Relaxed structures from a DFT study of Ru(C2H4)Cl3 adsorbed on Al-terminated RuAl(100)

They can include metastable forms and reference structures, such as a clean host or a free molecule. Learned potentials proposed many of the starting structures, and made any amorphous part.

A slab (Al48C2Cl3H4Ru37), relaxed in rev-vdW-DF2 with the first 48 atoms held:
94
Lattice="10.7907 0 0 -4.1503 9.9606 0 0 0 25" pbc="T T F"
Al 0 0 6
Al 4.15 0.83 6
Al 8.3 1.66 6
Al 1.66 2.49 6
Al 5.81 3.32 6
Al -0.83 4.15 6
Al 3.32 4.98 6
Al 7.471 5.81 6
Al 0.83 6.64 6
Al 4.98 7.471 6
Al -1.66 8.3 6
Al 2.49 9.131 6
Ru 2.075 0.415 7.496
Ru 6.225 1.245 7.496
Ru -0.415 2.075 7.496
Ru 3.735 2.905 7.496
Ru 7.886 3.735 7.496
Ru 1.245 4.565 7.496
Ru 5.395 5.395 7.496
Ru -1.245 6.225 7.496
Ru 2.905 7.056 7.496
Ru 7.055 7.886 7.496
Ru 0.415 8.716 7.496
Ru 4.565 9.546 7.496
Al 0 0 8.993
Al 4.15 0.83 8.993
Al 8.3 1.66 8.993
Al 1.66 2.49 8.993
Al 5.81 3.32 8.993
Al -0.83 4.15 8.993
Al 3.32 4.98 8.993
Al 7.471 5.81 8.993
Al 0.83 6.64 8.993
Al 4.98 7.471 8.993
Al -1.66 8.3 8.993
Al 2.49 9.131 8.993
Ru 2.075 0.415 10.489
Ru 6.225 1.245 10.489
Ru -0.415 2.075 10.489
Ru 3.735 2.905 10.489
Ru 7.886 3.735 10.489
Ru 1.245 4.565 10.489
Ru 5.395 5.395 10.489
Ru -1.245 6.225 10.489
Ru 2.905 7.056 10.489
Ru 7.055 7.886 10.489
Ru 0.415 8.716 10.489
Ru 4.565 9.546 10.489
Al 10.782 0 11.971
Al 4.148 0.84 11.983
Al 8.299 1.652 11.974
Al 1.668 2.491 11.972
Al 5.809 3.307 11.978
Al -0.827 4.151 11.968
Al 3.321 4.994 11.992
Al 7.474 5.806 11.972
Al 0.842 6.651 11.988
Al 4.967 7.469 11.987
Al -1.659 8.305 11.974
Al 2.488 9.121 11.991
Ru 2.066 0.421 13.524
Ru 6.229 1.22 13.533
Ru -0.414 2.076 13.516
Ru 7.896 3.729 13.528
Ru 1.264 4.58 13.501
Ru 5.384 5.393 13.507
Ru -1.227 6.229 13.515
Ru 2.902 7.075 13.529
Ru 7.038 7.88 13.511
Ru 0.426 8.71 13.543
Ru 4.55 9.523 13.538
Ru 3.73 2.941 13.563
Al 4.151 0.83 14.791
Al 8.303 1.635 14.794
Al 1.65 2.514 14.797
Al 5.818 3.318 14.791
Al -0.798 4.164 14.786
Al 7.465 5.815 14.777
Al -1.663 8.296 14.78
Al 6.619 9.949 14.788
Al 0.863 6.632 14.938
Al 4.956 7.442 14.941
Al 3.311 5.039 15.007
Al 2.493 9.102 15.004
Ru 2.984 6.711 16.779
Cl 0.613 6.335 17.176
Cl 5.314 7.287 17.179
Cl 2.477 9.206 17.262
H 2.599 3.995 17.449
H 4.391 4.356 17.448
C 3.377 4.763 17.579
C 3.182 5.735 18.631
H 2.252 5.71 19.207
H 4.049 6.069 19.207

A slab (Al48C2Cl3H4Ru37), relaxed in rev-vdW-DF2 with the first 48 atoms held:
94
Lattice="10.7907 0 0 -4.1503 9.9606 0 0 0 25" pbc="T T F"
Al 0 0 6
Al 4.15 0.83 6
Al 8.3 1.66 6
Al 1.66 2.49 6
Al 5.81 3.32 6
Al -0.83 4.15 6
Al 3.32 4.98 6
Al 7.471 5.81 6
Al 0.83 6.64 6
Al 4.98 7.471 6
Al -1.66 8.3 6
Al 2.49 9.131 6
Ru 2.075 0.415 7.496
Ru 6.225 1.245 7.496
Ru -0.415 2.075 7.496
Ru 3.735 2.905 7.496
Ru 7.886 3.735 7.496
Ru 1.245 4.565 7.496
Ru 5.395 5.395 7.496
Ru -1.245 6.225 7.496
Ru 2.905 7.056 7.496
Ru 7.055 7.886 7.496
Ru 0.415 8.716 7.496
Ru 4.565 9.546 7.496
Al 0 0 8.993
Al 4.15 0.83 8.993
Al 8.3 1.66 8.993
Al 1.66 2.49 8.993
Al 5.81 3.32 8.993
Al -0.83 4.15 8.993
Al 3.32 4.98 8.993
Al 7.471 5.81 8.993
Al 0.83 6.64 8.993
Al 4.98 7.471 8.993
Al -1.66 8.3 8.993
Al 2.49 9.131 8.993
Ru 2.075 0.415 10.489
Ru 6.225 1.245 10.489
Ru -0.415 2.075 10.489
Ru 3.735 2.905 10.489
Ru 7.886 3.735 10.489
Ru 1.245 4.565 10.489
Ru 5.395 5.395 10.489
Ru -1.245 6.225 10.489
Ru 2.905 7.056 10.489
Ru 7.055 7.886 10.489
Ru 0.415 8.716 10.489
Ru 4.565 9.546 10.489
Al 4.131 0.826 11.975
Al 8.291 1.676 11.981
Al 1.685 2.48 11.964
Al 5.825 3.333 11.99
Al -0.85 4.159 11.981
Al 3.333 4.981 11.97
Al 7.465 5.815 12.009
Al 0.82 6.645 11.964
Al 4.995 7.464 11.983
Al -1.67 8.299 11.985
Al 2.492 9.127 11.961
Al 6.649 9.936 11.991
Ru -0.41 2.072 13.444
Ru 6.234 1.252 13.491
Ru 3.754 2.906 13.52
Ru 1.237 4.563 13.485
Ru -1.257 6.203 13.539
Ru 2.899 7.055 13.512
Ru 0.415 8.716 13.514
Ru 4.575 9.566 13.503
Ru 2.033 0.406 13.573
Ru 7.889 3.745 13.56
Ru 5.414 5.38 13.569
Ru 7.051 7.904 13.577
Al 4.152 0.831 14.775
Al 1.65 2.507 14.767
Al 3.315 4.972 14.781
Al 0.813 6.628 14.78
Al 4.973 7.479 14.785
Al -1.658 8.281 14.809
Al 2.506 9.152 14.769
Al 8.341 1.651 14.907
Al 5.83 3.285 14.928
Al -0.805 4.11 14.913
Al 7.483 5.823 14.977
Al 10.71 0.06 15.076
Ru 8.274 3.256 16.714
C 10.184 0.541 17.015
H 8.009 0.504 17.142
C 8.838 1.242 17.203
Cl 5.937 2.804 17.154
Cl -0.247 3.933 17.172
Cl 7.623 5.684 17.221
H 0.206 1.169 17.415
H 6.038 9.56 17.598
H 8.75 1.687 18.235
